Relaxed point defects in RbPrO2 (R-3m)

Each is one defect in a periodic cell, named by the atoms that it adds and removes. Nearby atoms may have rearranged, and its site needn't be the most stable one. Unless it was free, the lattice is the bulk crystal's, which may come from another functional.

O in place of one Pr atom (O25Pr11Rb12, charge -2, atomic moments summing to 0.9 μB), loosely relaxed in r2SCAN:
48
Lattice="-7.3695 2.1274 -6.5721 -1.8424 -7.4458 -6.5721 -9.2118 1.0637 6.5721" pbc="T T T"
Pr -9.197 -3.183 -9.842
O -5.478 -5.293 -8.674
O -7.319 -2.106 -8.675
O -9.171 -5.298 -8.6
O -10.96 -2.096 -8.619
Rb -14.749 -4.209 -6.633
Rb -9.119 -0.915 -6.568
Rb -3.805 -4.251 -6.49
Rb -10.953 -4.233 -6.497
Rb -5.583 -1.17 -6.49
Rb -12.743 -0.976 -6.527
Rb -7.473 -4.315 -6.377
O -6.987 -6.526 -4.627
O -9.144 -2.793 -4.624
O -16.54 -3.169 -4.486
O -12.852 -3.209 -4.53
O -5.508 -3.181 -4.451
O -3.601 -6.389 -4.443
O -10.995 0.032 -4.422
O -7.33 0.07 -4.441
Pr -12.857 -5.267 -3.264
Pr -10.97 -2.154 -3.321
Pr -14.684 -2.104 -3.3
Pr -3.665 -2.118 -3.265
Pr -12.875 1.144 -3.33
Pr -5.503 1.068 -3.269
Pr -5.572 -5.303 -3.215
Pr -7.377 -2.181 -3.212
Pr -9.175 1.082 -3.238
O -12.898 -1.061 -2.143
O -1.778 -1.032 -2.123
O -9.199 -1.059 -2.013
O -5.449 -1.004 -2.046
O -11.047 2.133 -2.014
O -7.045 -4.073 -1.874
O -11.358 -4.047 -1.865
O -14.714 1.761 -1.869
Rb -10.91 -6.301 -0.095
Rb -9.176 -3.226 -0.067
Rb -11.26 -0.117 -0.116
Rb -3.504 0.002 0.005
Rb -7.302 0.077 0.086
O -9.609 0.84 1.645
O -7.363 -2.09 2.043
O -11.049 -2.143 2.101
O -12.905 1.068 2.102
O -8.664 1.36 2.62
Pr -9.153 -1.071 3.303

O in place of one Pr atom (O25Pr11Rb12, charge -4, atomic moments summing to 0.9 μB), loosely relaxed in r2SCAN:
48
Lattice="-7.3695 2.1274 -6.5721 -1.8424 -7.4458 -6.5721 -9.2118 1.0637 6.5721" pbc="T T T"
Pr -9.169 -3.123 -9.817
O -9.226 -5.304 -8.599
O -5.596 -5.291 -8.638
O -7.357 -2.177 -8.618
O -10.951 -2.039 -8.6
Rb -14.784 -4.214 -6.603
Rb -9.092 -0.929 -6.623
Rb -3.853 -4.267 -6.5
Rb -5.626 -1.251 -6.518
Rb -12.724 -0.993 -6.484
Rb -10.91 -4.385 -6.345
Rb -7.561 -4.45 -6.287
O -6.741 -6.477 -4.641
O -9.195 -2.775 -4.625
O -16.584 -3.165 -4.497
O -12.896 -3.163 -4.538
O -3.587 -6.364 -4.425
O -5.518 -3.169 -4.416
O -11.055 0.079 -4.423
O -7.396 0.065 -4.435
Pr -12.882 -5.231 -3.281
Pr -7.421 -2.185 -3.254
Pr -11.055 -2.129 -3.277
Pr -3.628 -2.063 -3.283
Pr -14.744 -2.039 -3.255
Pr -9.254 1.116 -3.26
Pr -5.548 1.088 -3.27
Pr -13.029 1.303 -3.328
Pr -5.528 -5.244 -3.137
O -12.938 -1.041 -2.14
O -5.457 -1.002 -2.064
O -1.776 -1.009 -2.095
O -9.249 -1.056 -2.031
O -11.077 2.183 -1.982
O -11.39 -4.049 -1.91
O -7.074 -4.026 -1.844
O -14.769 1.721 -1.744
Rb -10.928 -6.297 -0.095
Rb -9.254 -3.251 -0.067
Rb -7.379 -0.123 -0.132
Rb -11.3 -0.047 -0.092
Rb -3.482 -0.028 -0.035
O -9.79 0.942 1.84
O -7.392 -2.187 2.004
O -11.085 -2.136 2.068
O -13.008 1.085 2.086
O -7.275 0.856 2.288
Pr -9.036 -0.785 3.173

Rb in place of one O atom (O23Pr12Rb13, charge +1), loosely relaxed in r2SCAN:
48
Lattice="-7.3695 2.1274 -6.5721 -1.8424 -7.4458 -6.5721 -9.2118 1.0637 6.5721" pbc="T T T"
O -10.995 -4.281 -11.007
Pr -9.203 -2.958 -10.142
O -5.655 -5.378 -8.676
O -7.494 -2.216 -8.672
O -11.013 -2.117 -8.688
Rb -9.196 -5.311 -8.235
Rb -9.237 -1.136 -6.654
Rb -18.393 -4.24 -6.565
Rb -14.724 -4.233 -6.617
Rb -11.285 -4.113 -6.34
Rb -7.116 -4.11 -6.299
O -16.512 -3.154 -4.578
O -11.195 -0.083 -4.616
O -7.334 -6.398 -4.47
O -9.211 -3.152 -4.467
O -5.476 -3.167 -4.453
O -12.907 -3.19 -4.41
O -7.361 0.065 -4.431
Pr -9.476 0.911 -3.659
Pr -5.32 0.957 -3.563
Pr -9.174 -5.296 -3.322
Pr -14.778 -2.148 -3.255
Pr -3.68 -2.125 -3.273
Pr -12.853 -5.337 -3.225
Pr -5.486 -5.332 -3.22
Pr -11.096 -2.163 -3.216
Pr -7.363 -2.084 -3.222
Pr -12.95 1.047 -3.216
O -11.062 -4.255 -2.061
O -7.359 -4.25 -2.098
O -1.855 -1.072 -2.05
O -5.499 -1.038 -2.12
O -9.213 -0.928 -2.139
O -14.744 2.121 -2.063
O -10.94 2.057 -2.141
O -12.92 -1.075 -2.044
Rb -3.761 0.017 -0.083
Rb -12.908 -3.19 -0.036
Rb -9.185 -3.19 -0.044
Rb -5.578 -3.216 -0.002
Rb -14.75 -0.011 -0.035
Rb -10.988 0.041 -0.019
Rb -7.365 -0.27 0.229
O -11.004 -2.042 1.957
O -12.801 1.062 1.959
O -9.209 1.065 2.141
O -7.373 -2.137 2.158
Pr -9.207 -1.02 3.343

Rb in place of one O atom (O23Pr12Rb13, charge +3), loosely relaxed in r2SCAN:
48
Lattice="-7.3695 2.1274 -6.5721 -1.8424 -7.4458 -6.5721 -9.2118 1.0637 6.5721" pbc="T T T"
O -10.968 -4.298 -10.984
Pr -9.188 -2.887 -10.225
O -5.65 -5.396 -8.693
O -10.921 -2.191 -8.71
O -7.499 -2.194 -8.698
Rb -9.262 -5.338 -8.257
Rb -14.745 -4.222 -6.643
Rb -9.199 -1.149 -6.647
Rb -7.386 2.117 -6.569
Rb -11.352 -4.09 -6.306
Rb -7.099 -4.102 -6.306
O -11.229 -0.104 -4.614
O -7.35 -6.389 -4.469
O -16.642 -3.228 -4.452
O -9.207 -3.172 -4.47
O -12.941 -3.204 -4.39
O -5.479 -3.165 -4.402
O -14.771 -0.03 -4.392
O -7.362 0.093 -4.414
Pr -9.498 0.894 -3.69
Pr -5.256 0.932 -3.643
Pr -9.154 -5.285 -3.289
Pr -12.83 -5.337 -3.212
Pr -5.478 -5.344 -3.235
Pr -14.782 -2.152 -3.242
Pr -11.104 -2.166 -3.213
Pr -7.367 -2.071 -3.237
Pr -3.682 -2.124 -3.233
Pr -12.953 1.04 -3.214
O -9.208 -0.928 -2.154
O -10.93 2.061 -2.156
O -11.044 -4.251 -2.059
O -7.326 -4.229 -2.076
O -12.933 -1.084 -2.055
O -1.842 -1.063 -2.057
O -5.515 -0.921 -2.135
O -14.729 2.133 -2.06
Rb -9.186 -3.21 -0.069
Rb -3.75 0.051 -0.074
Rb -12.908 -3.174 -0.048
Rb -5.543 -3.2 -0.001
Rb -14.73 -0.019 -0.047
Rb -10.987 0.041 -0.038
Rb -7.372 -0.333 0.262
O -11.043 -1.968 1.968
O -12.758 0.996 1.971
O -9.166 1.091 2.108
Pr -9.195 -0.996 3.358

Rb in place of one O atom (O23Pr12Rb13, charge -1, atomic moments summing to 1.3 μB), loosely relaxed in r2SCAN:
48
Lattice="-7.3695 2.1274 -6.5721 -1.8424 -7.4458 -6.5721 -9.2118 1.0637 6.5721" pbc="T T T"
Pr -9.247 -3.109 -9.99
O -5.548 -5.347 -8.659
O -7.404 -2.14 -8.651
O -11.092 -2.082 -8.635
Rb -9.139 -5.295 -8.025
Rb -14.782 -4.244 -6.592
Rb -9.231 -1.096 -6.604
Rb -7.376 2.116 -6.541
Rb -11.335 -4.119 -6.422
Rb -7.043 -4.058 -6.365
O -3.773 -6.308 -4.638
O -16.493 -3.14 -4.607
O -7.343 -0.11 -4.619
O -7.378 -6.384 -4.514
O -9.215 -3.193 -4.516
O -5.461 -3.153 -4.465
O -11.043 0.006 -4.539
O -12.915 -3.174 -4.449
Pr -9.256 1.048 -3.394
Pr -5.457 0.994 -3.434
Pr -12.892 -5.316 -3.257
Pr -9.206 -5.31 -3.337
Pr -5.486 -5.332 -3.272
Pr -14.779 -2.153 -3.286
Pr -11.05 -2.114 -3.27
Pr -7.366 -2.09 -3.268
Pr -3.685 -2.131 -3.284
Pr -12.883 1.055 -3.274
O -7.385 -4.266 -2.106
O -11.061 -4.249 -2.1
O -12.889 -1.061 -2.084
O -9.229 -1.087 -2.088
O -5.512 -1.106 -2.071
O -1.845 -1.061 -2.082
O -14.735 2.118 -2.106
O -11.098 2.132 -2.09
Rb -12.843 -3.165 -0.023
Rb -9.226 -3.236 -0.02
Rb -5.549 -3.2 -0.004
Rb -14.691 0.034 -0.029
Rb -11.008 0.031 -0.022
Rb -3.726 0.004 -0.03
Rb -7.409 -0.324 0.161
O -11.021 -2.114 1.999
O -12.863 1.085 1.996
O -7.368 -2.155 2.125
O -9.223 1.053 2.09
Pr -9.217 -1.074 3.324

Rb in place of one O atom (O23Pr12Rb13, charge -3), loosely relaxed in r2SCAN:
48
Lattice="-7.3695 2.1274 -6.5721 -1.8424 -7.4458 -6.5721 -9.2118 1.0637 6.5721" pbc="T T T"
Pr -9.226 -3.151 -9.925
O -5.44 -5.323 -8.607
O -11.11 -2.06 -8.607
O -7.317 -2.048 -8.593
Rb -9.205 -5.318 -8.063
Rb -14.803 -4.259 -6.585
Rb -9.232 -1.083 -6.589
Rb -11.33 -4.105 -6.454
Rb -7.396 2.104 -6.497
Rb -7.082 -4.075 -6.42
O -3.797 -6.296 -4.695
O -7.336 -0.14 -4.679
O -16.486 -3.146 -4.616
O -11.108 -0.031 -4.577
O -7.371 -6.388 -4.522
O -12.938 -3.181 -4.463
O -9.215 -3.186 -4.521
O -5.464 -3.163 -4.481
Pr -5.494 1.03 -3.359
Pr -5.459 -5.35 -3.279
Pr -12.908 -5.313 -3.271
Pr -9.193 -5.309 -3.346
Pr -14.798 -2.161 -3.252
Pr -11.043 -2.099 -3.298
Pr -7.362 -2.059 -3.275
Pr -3.687 -2.132 -3.3
Pr -12.869 1.059 -3.302
Pr -9.217 1.065 -3.344
O -11.049 -4.261 -2.114
O -7.387 -4.264 -2.108
O -12.876 -1.05 -2.09
O -1.839 -1.061 -2.091
O -14.736 2.135 -2.115
O -11.166 2.146 -2.051
O -9.255 -1.17 -2.046
O -5.498 -1.132 -2.041
Rb -9.255 -3.251 -0.006
Rb -12.809 -3.159 -0.001
Rb -5.576 -3.211 -0.019
Rb -10.983 0.043 -0.035
Rb -3.719 -0.006 -0.021
Rb -14.662 0.054 -0.007
Rb -7.408 -0.315 0.126
O -11.026 -2.078 1.996
O -12.848 1.071 2.001
O -7.381 -2.172 2.105
O -9.206 1.068 2.068
Pr -9.215 -1.087 3.305

Rb in place of one O atom (O23Pr12Rb13, charge +2, atomic moments summing to 0.7 μB), loosely relaxed in r2SCAN:
48
Lattice="-7.3695 2.1274 -6.5721 -1.8424 -7.4458 -6.5721 -9.2118 1.0637 6.5721" pbc="T T T"
Pr -9.191 -2.927 -10.221
O -5.688 -5.393 -8.688
O -10.916 -2.181 -8.721
O -7.515 -2.229 -8.687
Rb -9.25 -5.341 -8.245
Rb -14.741 -4.214 -6.663
Rb -9.213 -1.168 -6.647
Rb -12.938 -1.085 -6.555
Rb -11.322 -4.08 -6.31
Rb -7.108 -4.108 -6.314
O -11.221 -0.099 -4.607
O -3.631 -6.404 -4.466
O -16.582 -3.192 -4.521
O -7.36 0.051 -4.47
O -7.269 -6.442 -4.424
O -12.938 -3.194 -4.368
O -5.476 -3.161 -4.397
O -9.213 -3.074 -4.419
O -14.764 -0.032 -4.372
Pr -9.472 0.913 -3.696
Pr -5.29 0.95 -3.65
Pr -9.163 -5.289 -3.446
Pr -12.844 -5.334 -3.196
Pr -5.48 -5.348 -3.226
Pr -11.092 -2.162 -3.191
Pr -14.778 -2.149 -3.227
Pr -7.372 -2.072 -3.224
Pr -3.682 -2.126 -3.235
Pr -12.946 1.048 -3.191
O -11.04 -4.258 -2.067
O -7.35 -4.246 -2.109
O -9.2 -0.893 -2.141
O -5.503 -0.916 -2.148
O -14.734 2.143 -2.07
O -10.904 2.053 -2.144
O -12.926 -1.08 -2.024
O -1.861 -1.073 -2.025
Rb -9.179 -3.21 -0.09
Rb -3.772 0.049 -0.075
Rb -11.043 -6.377 -0.026
Rb -12.918 -3.174 -0.041
Rb -14.737 -0.027 -0.043
Rb -10.952 0.06 -0.015
Rb -7.348 -0.317 0.259
O -11.039 -1.999 1.966
O -12.779 1.01 1.967
O -9.262 1.035 2.186
Pr -9.2 -1.01 3.375

Rb in place of one O atom (O23Pr12Rb13, charge -2, atomic moments summing to 1.8 μB), relaxed in r2SCAN:
48
Lattice="-7.3695 2.1274 -6.5721 -1.8424 -7.4458 -6.5721 -9.2118 1.0637 6.5721" pbc="T T T"
Pr -9.268 -3.117 -9.997
O -5.624 -5.365 -8.643
O -7.456 -2.186 -8.642
O -11.09 -2.086 -8.602
Rb -8.827 -5.12 -7.654
Rb -14.826 -4.248 -6.626
Rb -9.232 -1.089 -6.574
Rb -7.396 2.112 -6.566
Rb -11.41 -4.163 -6.462
Rb -6.713 -3.844 -6.305
O -7.302 -0.113 -4.651
O -7.377 -6.348 -4.589
O -3.744 -6.27 -4.642
O -16.53 -3.169 -4.599
O -9.186 -3.208 -4.585
O -11.15 -0.055 -4.575
O -12.989 -3.217 -4.473
O -5.4 -3.122 -4.348
Pr -9.192 -5.306 -3.38
Pr -5.488 0.97 -3.432
Pr -9.221 1.057 -3.361
Pr -12.908 -5.327 -3.266
Pr -14.799 -2.165 -3.299
Pr -11.07 -2.12 -3.345
Pr -12.897 1.048 -3.348
Pr -5.481 -5.35 -3.231
Pr -7.376 -2.068 -3.228
Pr -3.663 -2.12 -3.238
O -11.077 -4.271 -2.133
O -7.4 -4.269 -2.103
O -9.3 -1.219 -2.102
O -12.913 -1.071 -2.114
O -14.759 2.119 -2.137
O -11.223 2.13 -2.109
O -5.505 -1.107 -2.033
O -1.813 -1.047 -2.047
Rb -10.998 0.035 -0.056
Rb -14.611 0.131 -0.059
Rb -9.261 -3.281 -0.05
Rb -5.565 -3.211 -0.02
Rb -12.732 -3.147 -0.049
Rb -3.718 0.005 -0.002
Rb -7.498 -0.375 0.112
O -11.028 -2.099 2
O -12.862 1.072 1.996
O -7.435 -2.199 2.1
O -9.24 1.05 2.096
Pr -9.225 -1.072 3.306

Rb in place of one Pr atom (O24Pr11Rb13, charge -2), loosely relaxed in r2SCAN:
48
Lattice="-7.3695 2.1274 -6.5721 -1.8424 -7.4458 -6.5721 -9.2118 1.0637 6.5721" pbc="T T T"
Pr -9.213 -3.191 -9.857
O -5.571 -5.294 -8.672
O -7.365 -2.178 -8.677
O -11.005 -2.119 -8.652
O -9.211 -5.322 -8.625
Rb -3.777 -4.25 -6.563
Rb -14.767 -4.247 -6.613
Rb -5.564 -1.149 -6.56
Rb -9.171 -0.987 -6.585
Rb -11.018 -4.264 -6.53
Rb -7.422 -4.286 -6.523
Rb -12.791 -1.005 -6.546
O -7.085 -6.521 -4.614
O -9.186 -2.876 -4.609
O -3.637 -6.412 -4.472
O -16.582 -3.194 -4.521
O -12.89 -3.199 -4.544
O -5.532 -3.198 -4.477
O -7.37 0.049 -4.471
O -11.028 0.012 -4.444
Pr -12.876 -5.316 -3.307
Rb -9.212 -5.321 -3.286
Pr -5.544 -5.33 -3.265
Pr -11.04 -2.153 -3.288
Pr -14.729 -2.131 -3.315
Pr -7.379 -2.138 -3.262
Pr -3.684 -2.129 -3.288
Pr -12.903 1.089 -3.284
Pr -9.219 1.058 -3.261
Pr -5.524 1.059 -3.287
O -12.922 -1.08 -2.132
O -1.839 -1.062 -2.095
O -5.489 -1.027 -2.076
O -11.337 -4.116 -1.959
O -9.209 -1.073 -2.032
O -14.761 1.808 -1.962
O -11.054 2.131 -2.026
O -7.089 -4.096 -1.94
Rb -11 -6.353 -0.053
Rb -9.211 -3.222 -0.041
Rb -11.16 -0.068 -0.026
Rb -7.364 0.022 0.038
Rb -3.588 -0.008 -0.007
O -9.49 0.903 1.935
O -7.369 -2.12 2.034
O -11.088 -2.169 2.076
O -12.944 1.053 2.078
Pr -9.201 -1.053 3.262

Pr in place of one O atom (O23Pr13Rb12, charge +1, atomic moments summing to 1.3 μB), loosely relaxed in r2SCAN:
48
Lattice="-7.3695 2.1274 -6.5721 -1.8424 -7.4458 -6.5721 -9.2118 1.0637 6.5721" pbc="T T T"
Pr -9.2 -3.044 -10.001
O -5.517 -5.348 -8.685
O -11.054 -2.08 -8.685
O -7.391 -2.106 -8.683
Pr -9.216 -5.326 -8.166
Rb -14.771 -4.232 -6.596
Rb -9.208 -1.123 -6.624
Rb -7.38 2.119 -6.55
Rb -11.31 -4.098 -6.372
Rb -7.123 -4.112 -6.36
O -11.059 -0.008 -4.554
O -7.359 -6.395 -4.474
O -3.704 -6.363 -4.504
O -16.524 -3.156 -4.549
O -9.22 -3.174 -4.477
O -5.5 -3.175 -4.472
O -7.357 -0.031 -4.504
O -12.908 -3.179 -4.447
Pr -9.366 0.973 -3.494
Pr -5.39 1.001 -3.427
Pr -12.861 -5.324 -3.253
Pr -9.188 -5.301 -3.337
Pr -5.505 -5.327 -3.252
Pr -14.765 -2.143 -3.267
Pr -7.372 -2.104 -3.251
Pr -3.695 -2.137 -3.282
Pr -11.073 -2.156 -3.236
Pr -12.926 1.059 -3.239
O -11.055 -4.257 -2.091
O -7.37 -4.258 -2.095
O -12.892 -1.062 -2.077
O -5.487 -1.088 -2.118
O -1.85 -1.064 -2.104
O -9.234 -1.033 -2.12
O -14.739 2.127 -2.096
O -11.04 2.094 -2.122
Rb -12.88 -3.19 -0.022
Rb -9.205 -3.228 -0.026
Rb -5.522 -3.182 -0.009
Rb -14.729 0.014 -0.022
Rb -11.004 0.028 -0.033
Rb -3.739 0.038 -0.048
Rb -7.363 -0.292 0.202
O -11.034 -2.152 2.025
O -12.905 1.09 2.027
O -7.368 -2.142 2.126
O -9.216 1.061 2.088
Pr -9.206 -1.03 3.321

Pr in place of one O atom (O23Pr13Rb12, charge +3), loosely relaxed in r2SCAN:
48
Lattice="-7.3695 2.1274 -6.5721 -1.8424 -7.4458 -6.5721 -9.2118 1.0637 6.5721" pbc="T T T"
Pr -9.147 -3.113 -9.939
O -11.049 -2.167 -8.681
O -5.543 -5.298 -8.642
O -7.361 -2.15 -8.639
Rb -9.276 -1.757 -6.71
Rb -14.521 -4.22 -6.469
Rb -7.161 -4.134 -6.472
Rb -12.854 -1.038 -6.509
Rb -11.159 -4.35 -6.334
Pr -9.107 1.134 -5.751
O -3.626 -6.515 -4.556
O -7.466 0.123 -4.555
O -10.761 0.171 -4.533
O -7.352 -6.356 -4.394
O -16.514 -3.152 -4.422
O -12.826 -3.189 -4.353
O -9.181 -3.192 -4.398
O -5.456 -3.151 -4.378
Pr -5.428 1.081 -3.375
Pr -9.149 -5.283 -3.306
Pr -5.51 -5.291 -3.224
Pr -14.687 -2.1 -3.214
Pr -11.013 -2.131 -3.194
Pr -7.338 -2.13 -3.226
Pr -3.699 -2.137 -3.162
Pr -12.875 1.1 -3.194
Pr -12.858 -5.27 -3.112
Pr -9.265 1.027 -2.659
O -7.322 -4.226 -2.051
O -5.559 -1.044 -2.115
O -11.003 -4.15 -2.034
O -12.826 -1.023 -2.049
O -14.622 2.117 -2.033
O -9.168 -1.092 -1.918
O -11.053 2.175 -1.92
O -1.777 -1.018 -1.559
Rb -10.321 -5.963 -0.183
Rb -4.333 0.297 -0.146
Rb -12.85 -3.157 0.054
Rb -9.077 -3.026 0.101
Rb -14.685 0.021 0.053
Rb -11.14 -0.052 0.202
Rb -7.513 -0.045 0.243
O -11.021 -2.054 2.226
O -7.332 -2.069 2.219
O -12.816 1.053 2.222
O -9.244 1.046 2.271
Pr -9.146 -1.055 3.458

Pr in place of one O atom (O23Pr13Rb12, charge +5), loosely relaxed in r2SCAN:
48
Lattice="-7.3695 2.1274 -6.5721 -1.8424 -7.4458 -6.5721 -9.2118 1.0637 6.5721" pbc="T T T"
Rb -9.199 -5.323 -13.118
O -10.748 -4.439 -10.69
O -7.701 -4.445 -10.641
Pr -9.136 -2.578 -10.169
Pr -9.303 -5.329 -9.3
O -5.547 -5.402 -8.666
O -10.898 -2.163 -8.735
O -7.467 -2.098 -8.69
Rb -14.682 -4.264 -6.655
Rb -9.218 -1.122 -6.642
Rb -11.179 -4.157 -6.409
Rb -7.252 -4.188 -6.405
O -11.395 -0.21 -4.676
O -7.3 -6.393 -4.443
O -12.986 -3.26 -4.431
O -5.519 -3.184 -4.418
O -9.185 -3.125 -4.441
O -7.375 0.37 -4.068
Pr -9.8 0.717 -3.619
Pr -4.976 0.827 -3.546
Pr -9.119 -5.263 -3.286
Pr -13.07 1.041 -3.255
Pr -12.73 -5.355 -3.234
Pr -5.511 -5.332 -3.233
Pr -11.163 -2.272 -3.25
Pr -14.761 -2.139 -3.219
Pr -7.372 -2.108 -3.227
Pr -3.687 -2.131 -3.223
O -9.284 -0.988 -2.178
O -11.003 2.035 -2.183
O -7.278 -4.203 -2.104
O -12.992 -1.116 -2.091
O -1.852 -1.069 -2.06
O -5.466 -0.944 -2.141
O -11.013 -4.28 -2.037
O -14.73 2.174 -2.042
Rb -9.187 -3.129 -0.095
Rb -3.724 0.018 -0.054
Rb -10.966 0.067 -0.084
Rb -12.928 -3.161 -0.048
Rb -5.619 -3.244 -0.018
Rb -14.725 -0.041 -0.042
Rb -7.348 -0.151 0.155
O -11.02 -1.808 1.891
O -12.636 0.936 1.91
O -7.466 -2.165 2.139
O -9.091 1.138 2.103
Pr -9.156 -0.896 3.338

Pr in place of one O atom (O23Pr13Rb12, charge -1), loosely relaxed in r2SCAN:
48
Lattice="-7.3695 2.1274 -6.5721 -1.8424 -7.4458 -6.5721 -9.2118 1.0637 6.5721" pbc="T T T"
Pr -9.212 -3.139 -9.904
O -5.438 -5.312 -8.661
O -7.319 -2.052 -8.657
Pr -9.208 -5.315 -8.165
Rb -14.802 -4.247 -6.598
Rb -9.221 -1.1 -6.605
Rb -11.304 -4.113 -6.465
Rb -7.111 -4.095 -6.457
Rb -7.399 2.11 -6.543
O -3.757 -6.332 -4.617
O -16.516 -3.155 -4.596
O -7.355 -0.09 -4.616
O -7.365 -6.391 -4.515
O -12.917 -3.177 -4.493
O -9.218 -3.181 -4.515
O -5.491 -3.173 -4.505
O -11.029 0.015 -4.52
Pr -9.196 -5.309 -3.367
Pr -12.891 -5.313 -3.282
Pr -5.496 -5.334 -3.299
Pr -14.772 -2.147 -3.289
Pr -11.053 -2.122 -3.29
Pr -7.367 -2.091 -3.299
Pr -3.694 -2.132 -3.305
Pr -9.246 1.045 -3.341
Pr -5.48 1.037 -3.332
Pr -12.893 1.063 -3.291
O -11.048 -4.258 -2.126
O -7.379 -4.261 -2.124
O -3.74 -4.185 -2.091
O -12.882 -1.055 -2.103
O -9.247 -1.142 -2.094
O -5.495 -1.143 -2.092
O -1.839 -1.062 -2.121
O -14.738 2.135 -2.126
O -11.141 2.138 -2.095
Rb -9.238 -3.25 -0.024
Rb -12.832 -3.18 -0.015
Rb -5.536 -3.192 -0.031
Rb -14.691 0.049 -0.017
Rb -10.998 0.033 -0.044
Rb -3.724 0.019 -0.035
Rb -7.382 -0.282 0.109
O -11.034 -2.159 2.047
O -12.915 1.098 2.048
O -7.368 -2.152 2.076
O -9.217 1.063 2.055
Pr -9.204 -1.063 3.29

Pr in place of one O atom (O23Pr13Rb12, charge -3), loosely relaxed in r2SCAN:
48
Lattice="-7.3695 2.1274 -6.5721 -1.8424 -7.4458 -6.5721 -9.2118 1.0637 6.5721" pbc="T T T"
Pr -9.213 -3.143 -9.905
O -5.398 -5.317 -8.645
O -7.306 -2.028 -8.614
Pr -9.188 -5.339 -8.132
Rb -14.848 -4.239 -6.641
Rb -9.247 -1.13 -6.595
Rb -7.418 2.105 -6.558
Rb -11.487 -4.017 -6.499
Rb -7.061 -4.049 -6.461
O -7.336 -0.114 -4.665
O -3.76 -6.312 -4.647
O -16.491 -3.139 -4.639
O -7.293 -6.437 -4.464
O -5.476 -3.166 -4.513
O -11.083 -0.018 -4.518
O -12.951 -3.157 -4.423
O -9.223 -3.079 -4.444
Pr -9.204 -5.304 -3.55
Pr -5.466 1.032 -3.425
Pr -12.887 -5.319 -3.262
Pr -5.487 -5.331 -3.287
Pr -11.054 -2.115 -3.259
Pr -7.36 -2.07 -3.277
Pr -3.663 -2.126 -3.345
Pr -12.891 1.058 -3.272
Pr -9.242 1.057 -3.324
Pr -14.788 -2.161 -3.247
O -11.03 -4.269 -2.124
O -7.376 -4.255 -2.15
O -3.756 -4.138 -2.109
O -9.26 -1.163 -2.06
O -5.439 -1.184 -2.128
O -1.854 -1.078 -2.071
O -14.741 2.148 -2.136
O -11.179 2.145 -2.09
O -12.892 -1.051 -2.039
Rb -9.25 -3.289 -0.052
Rb -3.77 0.025 -0.052
Rb -12.81 -3.179 -0.01
Rb -5.557 -3.173 -0.03
Rb -14.662 0.06 -0.019
Rb -10.927 0.071 -0.036
Rb -7.411 -0.402 0.106
O -10.995 -2.128 2.005
O -12.803 1.065 1.979
O -7.376 -2.185 2.123
O -9.276 1.011 2.145
Pr -9.211 -1.072 3.318

Pr in place of one O atom (O23Pr13Rb12, charge +2, atomic moments summing to 0.7 μB), loosely relaxed in r2SCAN:
48
Lattice="-7.3695 2.1274 -6.5721 -1.8424 -7.4458 -6.5721 -9.2118 1.0637 6.5721" pbc="T T T"
Pr -9.143 -3.121 -9.942
O -11.038 -2.164 -8.695
O -5.538 -5.296 -8.634
O -7.356 -2.146 -8.631
Rb -9.264 -1.738 -6.739
Rb -14.555 -4.221 -6.494
Rb -7.178 -4.145 -6.483
Rb -12.869 -1.049 -6.524
Rb -11.194 -4.275 -6.337
Pr -9.168 1.096 -5.612
O -10.904 0.091 -4.577
O -3.615 -6.477 -4.547
O -7.421 0.107 -4.55
O -7.339 -6.349 -4.421
O -16.519 -3.155 -4.44
O -9.168 -3.184 -4.422
O -5.429 -3.136 -4.402
O -12.858 -3.211 -4.334
O -14.736 0.043 -4.334
Pr -5.435 1.089 -3.375
Pr -9.143 -5.281 -3.321
Pr -5.506 -5.299 -3.237
Pr -14.685 -2.095 -3.203
Pr -11.007 -2.113 -3.218
Pr -7.343 -2.12 -3.238
Pr -3.685 -2.129 -3.178
Pr -12.86 1.098 -3.218
Pr -12.84 -5.276 -3.088
Pr -9.218 1.057 -2.538
O -7.312 -4.221 -2.064
O -5.547 -1.036 -2.126
O -10.983 -4.148 -2.032
O -9.149 -1.157 -1.964
O -12.825 -1.021 -2.04
O -14.613 2.133 -2.03
O -11.103 2.228 -1.964
O -1.771 -1.022 -1.489
Rb -10.408 -6.009 -0.192
Rb -4.305 0.293 -0.172
Rb -12.835 -3.14 0.043
Rb -14.662 0.026 0.042
Rb -9.092 -3.05 0.077
Rb -7.457 -0.113 0.236
Rb -11.098 -0.024 0.212
O -10.999 -2.052 2.234
O -12.803 1.071 2.234
O -9.235 1.051 2.308
Pr -9.145 -1.035 3.485

Pr in place of one O atom (O23Pr13Rb12, charge +4, atomic moments summing to 0.4 μB), relaxed in r2SCAN:
48
Lattice="-7.3695 2.1274 -6.5721 -1.8424 -7.4458 -6.5721 -9.2118 1.0637 6.5721" pbc="T T T"
O -10.972 -4.409 -11.104
Pr -9.143 -3.063 -9.978
O -11.025 -2.201 -8.688
O -5.571 -5.312 -8.638
O -7.386 -2.168 -8.638
Rb -9.278 -1.736 -6.706
Rb -14.509 -4.228 -6.487
Rb -7.186 -4.148 -6.458
Rb -12.86 -1.043 -6.502
Rb -11.156 -4.339 -6.31
Pr -9.089 1.14 -5.764
O -10.729 0.187 -4.483
O -7.47 0.155 -4.524
O -7.359 -6.35 -4.408
O -16.523 -3.157 -4.41
O -12.828 -3.206 -4.35
O -9.179 -3.199 -4.41
O -5.46 -3.152 -4.37
Pr -5.381 1.061 -3.408
Pr -9.148 -5.282 -3.288
Pr -5.521 -5.299 -3.229
Pr -14.694 -2.103 -3.215
Pr -11.02 -2.136 -3.194
Pr -7.351 -2.136 -3.228
Pr -3.712 -2.144 -3.153
Pr -12.885 1.096 -3.194
Pr -12.846 -5.272 -3.103
Pr -9.259 1.031 -2.702
O -7.314 -4.223 -2.054
O -12.827 -1.024 -2.067
O -5.576 -1.003 -2.119
O -11.006 -4.15 -2.033
O -14.623 2.115 -2.032
O -9.177 -1.059 -1.931
O -11.03 2.155 -1.935
O -1.785 -1.026 -1.549
Rb -10.305 -5.951 -0.181
Rb -4.307 0.281 -0.137
Rb -12.865 -3.153 0.04
Rb -14.691 0.008 0.039
Rb -9.074 -3.009 0.084
Rb -11.156 -0.059 0.209
Rb -7.495 -0.048 0.265
O -11.027 -2.062 2.222
O -7.348 -2.063 2.221
O -12.827 1.052 2.22
O -9.244 1.045 2.275
Pr -9.144 -1.043 3.47
